Relaxed structures: Fm-3m YN(100) on P-4m2 Ga2AsP(001) [zincblende (100)]

5 cells of YN(100) on 4 of Ga2AsP(001), with [031] along [010]; the film is strained by +1.3% and +1.3% in the plane and −0.3% along its normal. The learned potential PET-MAD placed the film on the substrate, for up to three pairs of terminations. DFT then relaxed up to 6 Å on each side of the interface, with the rest of the substrate held and the rest of the film rigid, and the same atoms of each slab alone.

The interface (16 As, 32 Ga, 50 N, 16 P and 50 Y atoms), relaxed in r2SCAN+rVV10:
164
Lattice="0 7.8245 0 -7.8245 0 0 0 0 57.6" pbc="T T F"
Ga -5.868 0.003 6.614
Ga -1.956 3.915 6.614
As -3.592 0.006 6.727
As -0.322 0.004 6.732
As -7.504 3.918 6.727
As -4.234 3.916 6.732
Ga -3.911 1.96 8.258
Ga -0.001 1.961 8.255
Ga -7.823 5.872 8.258
Ga -3.913 5.873 8.255
P -5.869 1.95 9.632
P -1.954 1.963 9.632
P -5.866 5.875 9.632
P -1.957 5.862 9.632
Ga -5.868 0 10.963
Ga -1.956 0 10.963
Ga -5.868 3.912 10.963
Ga -1.956 3.912 10.963
As -3.912 0 12.402
As 0 0 12.402
As -3.912 3.912 12.402
As 0 3.912 12.402
Ga -3.912 1.956 13.841
Ga 0 1.956 13.841
Ga -3.912 5.868 13.841
Ga 0 5.868 13.841
P -5.868 1.956 15.182
P -1.956 1.956 15.182
P -5.868 5.868 15.182
P -1.956 5.868 15.182
Ga -5.868 0 16.524
Ga -1.956 0 16.524
Ga -5.868 3.912 16.524
Ga -1.956 3.912 16.524
As -3.912 0 17.963
As 0 0 17.963
As -3.912 3.912 17.963
As 0 3.912 17.963
Ga -3.912 1.956 19.402
Ga 0 1.956 19.402
Ga -3.912 5.868 19.402
Ga 0 5.868 19.402
P -5.868 1.956 20.744
P -1.956 1.956 20.744
P -5.868 5.868 20.744
P -1.956 5.868 20.744
Ga -5.904 3.926 22.088
Ga -1.913 3.913 22.088
Ga -5.913 7.823 22.087
Ga -1.924 7.811 22.088
As -3.908 3.936 23.436
As -3.92 7.798 23.436
As -7.821 3.952 23.62
As -0.007 7.784 23.617
Ga -3.915 1.955 24.794
Ga -3.913 5.867 24.891
Ga -0.005 1.954 25.017
Ga -0.002 5.87 25.193
P -5.779 1.654 26.265
P -2.055 2.255 26.268
P -5.686 5.813 26.47
P -2.141 5.919 26.471
Ga -2.748 0.257 27.158
Ga -5.088 3.649 27.158
N -3.168 0.346 29.068
Y -5.611 1.114 29.121
Y -2.233 2.785 29.123
N -4.674 3.556 29.069
Y -3.923 5.863 29.09
N -0.008 1.951 29.335
Y -7.147 4.353 29.275
Y -0.697 7.365 29.274
N -1.486 5.019 29.402
N -6.355 6.705 29.401
Y -3.146 0.408 31.573
N -5.45 1.19 31.581
Y -0.009 1.948 31.618
N -2.394 2.708 31.581
Y -4.698 3.49 31.574
N -7.007 4.284 31.603
Y -1.621 5.091 31.635
N -3.922 5.862 31.554
Y -6.223 6.631 31.634
N -0.836 7.438 31.602
N -3.139 0.384 34.032
Y -5.487 1.167 34.032
N -0.01 1.949 34.032
Y -2.357 2.732 34.032
N -4.704 3.514 34.032
Y -7.052 4.296 34.032
N -1.575 5.079 34.032
Y -3.922 5.861 34.032
N -6.269 6.644 34.032
Y -0.792 7.426 34.032
Y -3.139 0.384 36.467
N -5.487 1.167 36.467
Y -0.01 1.949 36.467
N -2.357 2.732 36.467
Y -4.704 3.514 36.467
N -7.052 4.296 36.467
Y -1.575 5.079 36.467
N -3.922 5.861 36.467
Y -6.269 6.644 36.467
N -0.792 7.426 36.467
N -3.139 0.384 38.902
Y -5.487 1.167 38.902
N -0.01 1.949 38.902
Y -2.357 2.732 38.902
N -4.704 3.514 38.902
Y -7.052 4.296 38.902
N -1.575 5.079 38.902
Y -3.922 5.861 38.902
N -6.269 6.644 38.902
Y -0.792 7.426 38.902
Y -3.139 0.384 41.337
N -5.487 1.167 41.337
Y -0.01 1.949 41.337
N -2.357 2.732 41.337
Y -4.704 3.514 41.337
N -7.052 4.296 41.337
Y -1.575 5.079 41.337
N -3.922 5.861 41.337
Y -6.269 6.644 41.337
N -0.792 7.426 41.337
N -3.139 0.384 43.771
Y -5.487 1.167 43.771
N -0.01 1.949 43.771
Y -2.357 2.732 43.771
N -4.704 3.514 43.771
Y -7.052 4.296 43.771
N -1.575 5.079 43.771
Y -3.922 5.861 43.771
N -6.269 6.644 43.771
Y -0.792 7.426 43.771
Y -3.139 0.384 46.206
N -5.487 1.167 46.206
Y -0.01 1.949 46.206
N -2.357 2.732 46.206
Y -4.704 3.514 46.206
N -7.052 4.296 46.206
Y -1.575 5.079 46.206
N -3.922 5.861 46.206
Y -6.269 6.644 46.206
N -0.792 7.426 46.206
Y -5.484 1.166 48.645
Y -2.354 2.731 48.645
Y -7.049 4.295 48.645
Y -3.919 5.86 48.645
Y -0.79 7.425 48.645
N -3.143 0.382 48.663
N -0.013 1.947 48.663
N -4.708 3.512 48.663
N -1.578 5.077 48.663
N -6.273 6.642 48.663
Y -3.14 0.38 51.006
N -5.49 1.162 50.976
Y -0.01 1.944 51.006
N -2.361 2.727 50.976
Y -4.705 3.509 51.006
N -7.055 4.292 50.976
Y -1.575 5.074 51.006
N -3.926 5.857 50.976
Y -6.27 6.639 51.006
N -0.796 7.422 50.976

The strained slab of Fm-3m YN(100) alone (50 N and 50 Y atoms), relaxed in r2SCAN+rVV10:
100
Lattice="0 7.8245 0 -7.8245 0 0 0 0 35.84" pbc="T T F"
Y -5.491 1.162 7.038
Y -2.361 2.728 7.038
Y -7.056 4.292 7.038
Y -3.927 5.858 7.038
Y -0.797 7.422 7.038
N -3.144 0.384 7.078
N -0.014 1.949 7.078
N -4.709 3.514 7.078
N -1.579 5.079 7.078
N -6.273 6.644 7.078
Y -3.144 0.381 9.402
N -5.491 1.165 9.384
Y -0.014 1.946 9.402
N -2.361 2.73 9.383
Y -4.709 3.511 9.402
N -7.056 4.295 9.384
Y -1.579 5.075 9.402
N -3.926 5.86 9.384
Y -6.274 6.64 9.402
N -0.796 7.424 9.383
N -3.143 0.383 11.834
Y -5.491 1.165 11.834
N -0.014 1.947 11.834
Y -2.361 2.73 11.834
N -4.708 3.512 11.834
Y -7.056 4.295 11.834
N -1.579 5.077 11.834
Y -3.926 5.86 11.834
N -6.273 6.642 11.834
Y -0.796 7.424 11.834
Y -3.143 0.383 14.269
N -5.491 1.165 14.269
Y -0.014 1.947 14.269
N -2.361 2.73 14.269
Y -4.708 3.512 14.269
N -7.056 4.295 14.269
Y -1.579 5.077 14.269
N -3.926 5.86 14.269
Y -6.273 6.642 14.269
N -0.796 7.424 14.269
N -3.143 0.383 16.704
Y -5.491 1.165 16.704
N -0.014 1.947 16.704
Y -2.361 2.73 16.704
N -4.708 3.512 16.704
Y -7.056 4.295 16.704
N -1.579 5.077 16.704
Y -3.926 5.86 16.704
N -6.273 6.642 16.704
Y -0.796 7.424 16.704
Y -3.143 0.383 19.139
N -5.491 1.165 19.139
Y -0.014 1.947 19.139
N -2.361 2.73 19.139
Y -4.708 3.512 19.139
N -7.056 4.295 19.139
Y -1.579 5.077 19.139
N -3.926 5.86 19.139
Y -6.273 6.642 19.139
N -0.796 7.424 19.139
N -3.143 0.383 21.574
Y -5.491 1.165 21.574
N -0.014 1.947 21.574
Y -2.361 2.73 21.574
N -4.708 3.512 21.574
Y -7.056 4.295 21.574
N -1.579 5.077 21.574
Y -3.926 5.86 21.574
N -6.273 6.642 21.574
Y -0.796 7.424 21.574
Y -3.143 0.383 24.009
N -5.491 1.165 24.009
Y -0.014 1.947 24.009
N -2.361 2.73 24.009
Y -4.708 3.512 24.009
N -7.056 4.295 24.009
Y -1.579 5.077 24.009
N -3.926 5.86 24.009
Y -6.273 6.642 24.009
N -0.796 7.424 24.009
Y -5.488 1.164 26.447
Y -2.358 2.729 26.447
Y -7.053 4.294 26.447
Y -3.923 5.859 26.447
Y -0.794 7.424 26.447
N -3.147 0.381 26.465
N -0.017 1.946 26.465
N -4.712 3.511 26.465
N -1.582 5.075 26.465
N -6.277 6.64 26.465
Y -3.144 0.378 28.808
N -5.495 1.161 28.779
Y -0.014 1.943 28.808
N -2.365 2.726 28.779
Y -4.709 3.508 28.808
N -7.059 4.29 28.779
Y -1.579 5.073 28.808
N -3.93 5.855 28.779
Y -6.274 6.638 28.808
N -0.8 7.42 28.779

The interface (16 As, 32 Ga, 50 N, 16 P and 50 Y atoms), relaxed in r2SCAN+rVV10:
164
Lattice="0 7.8245 0 -7.8245 0 0 0 0 57.6" pbc="T T F"
Ga -3.915 1.956 6.583
Ga -0.003 5.868 6.583
P -6.097 1.96 6.699
P -1.734 1.958 6.697
P -5.646 5.87 6.697
P -2.185 5.872 6.699
Ga -5.87 0.002 8.125
Ga -1.961 0.001 8.128
Ga -5.873 3.914 8.128
Ga -1.958 3.914 8.125
As -0.003 0.003 9.588
As -3.916 3.915 9.588
As -0.002 3.91 9.59
As -3.914 7.822 9.59
Ga -3.912 1.956 11.013
Ga 0 1.956 11.013
Ga -3.912 5.868 11.013
Ga 0 5.868 11.013
P -5.868 1.956 12.354
P -1.956 1.956 12.354
P -5.868 5.868 12.354
P -1.956 5.868 12.354
Ga -5.868 0 13.696
Ga -1.956 0 13.696
Ga -5.868 3.912 13.696
Ga -1.956 3.912 13.696
As -3.912 0 15.135
As 0 0 15.135
As -3.912 3.912 15.135
As 0 3.912 15.135
Ga -3.912 1.956 16.574
Ga 0 1.956 16.574
Ga -3.912 5.868 16.574
Ga 0 5.868 16.574
P -5.868 1.956 17.916
P -1.956 1.956 17.916
P -5.868 5.868 17.916
P -1.956 5.868 17.916
Ga -5.868 0 19.257
Ga -1.956 0 19.257
Ga -5.868 3.912 19.257
Ga -1.956 3.912 19.257
As -3.912 0 20.696
As 0 0 20.696
As -3.912 3.912 20.696
As 0 3.912 20.696
Ga -3.874 1.957 22.14
Ga -0.035 1.968 22.131
Ga -3.874 5.856 22.132
Ga -0.036 5.867 22.141
P -5.874 1.975 23.389
P -5.86 5.853 23.389
P -1.947 1.989 23.566
P -1.962 5.835 23.568
Ga -5.865 0.002 24.656
Ga -5.868 3.914 24.73
Ga -1.952 0.001 24.876
Ga -1.956 3.911 25.039
As -4.005 0.387 26.225
As -7.722 7.444 26.227
As -4.095 3.881 26.428
As -7.642 3.95 26.427
Ga -6.971 1.699 27.163
Ga -4.757 6.136 27.164
N -6.615 1.61 29.101
Y -5.863 3.921 29.137
N -5.109 6.231 29.101
Y -4.178 0.841 29.158
Y -7.545 7.002 29.161
Y -1.26 2.41 29.276
Y -2.638 5.432 29.276
N -1.949 0.01 29.358
N -3.431 3.085 29.418
N -0.465 4.758 29.419
Y -1.95 0.009 31.639
N -4.332 0.768 31.602
Y -6.641 1.552 31.597
N -1.125 2.345 31.622
N -5.862 3.921 31.577
N -2.773 5.497 31.621
Y -5.082 6.291 31.596
N -7.391 7.075 31.602
Y -3.552 3.154 31.653
Y -0.347 4.689 31.654
N -1.949 0.009 34.053
Y -4.297 0.792 34.053
N -6.644 1.574 34.053
Y -1.167 2.357 34.053
N -3.514 3.139 34.053
Y -5.862 3.921 34.053
N -0.384 4.704 34.053
Y -2.732 5.486 34.053
N -5.079 6.269 34.053
Y -7.426 7.051 34.053
Y -1.949 0.009 36.488
N -4.297 0.792 36.488
Y -6.644 1.574 36.488
N -1.167 2.357 36.488
Y -3.514 3.139 36.488
N -5.862 3.921 36.488
Y -0.384 4.704 36.488
N -2.732 5.486 36.488
Y -5.079 6.269 36.488
N -7.426 7.051 36.488
N -1.949 0.009 38.923
Y -4.297 0.792 38.923
N -6.644 1.574 38.923
Y -1.167 2.357 38.923
N -3.514 3.139 38.923
Y -5.862 3.921 38.923
N -0.384 4.704 38.923
Y -2.732 5.486 38.923
N -5.079 6.269 38.923
Y -7.426 7.051 38.923
Y -1.949 0.009 41.358
N -4.297 0.792 41.358
Y -6.644 1.574 41.358
N -1.167 2.357 41.358
Y -3.514 3.139 41.358
N -5.862 3.921 41.358
Y -0.384 4.704 41.358
N -2.732 5.486 41.358
Y -5.079 6.269 41.358
N -7.426 7.051 41.358
N -1.949 0.009 43.793
Y -4.297 0.792 43.793
N -6.644 1.574 43.793
Y -1.167 2.357 43.793
N -3.514 3.139 43.793
Y -5.862 3.921 43.793
N -0.384 4.704 43.793
Y -2.732 5.486 43.793
N -5.079 6.269 43.793
Y -7.426 7.051 43.793
Y -1.949 0.009 46.228
N -4.297 0.792 46.228
Y -6.644 1.574 46.228
N -1.167 2.357 46.228
Y -3.514 3.139 46.228
N -5.862 3.921 46.228
Y -0.384 4.704 46.228
N -2.732 5.486 46.228
Y -5.079 6.269 46.228
N -7.426 7.051 46.228
N -1.953 0.007 48.684
Y -4.294 0.791 48.666
N -6.648 1.572 48.684
Y -1.164 2.356 48.666
N -3.518 3.137 48.684
Y -5.859 3.921 48.666
N -0.388 4.702 48.684
Y -2.729 5.486 48.666
N -5.083 6.267 48.684
Y -7.424 7.05 48.666
Y -1.95 0.005 51.028
N -4.3 0.787 50.998
Y -6.644 1.57 51.028
N -1.171 2.352 50.998
Y -3.515 3.134 51.028
N -5.865 3.917 50.998
Y -0.385 4.699 51.028
N -2.735 5.482 50.998
Y -5.08 6.264 51.028
N -7.43 7.047 50.998
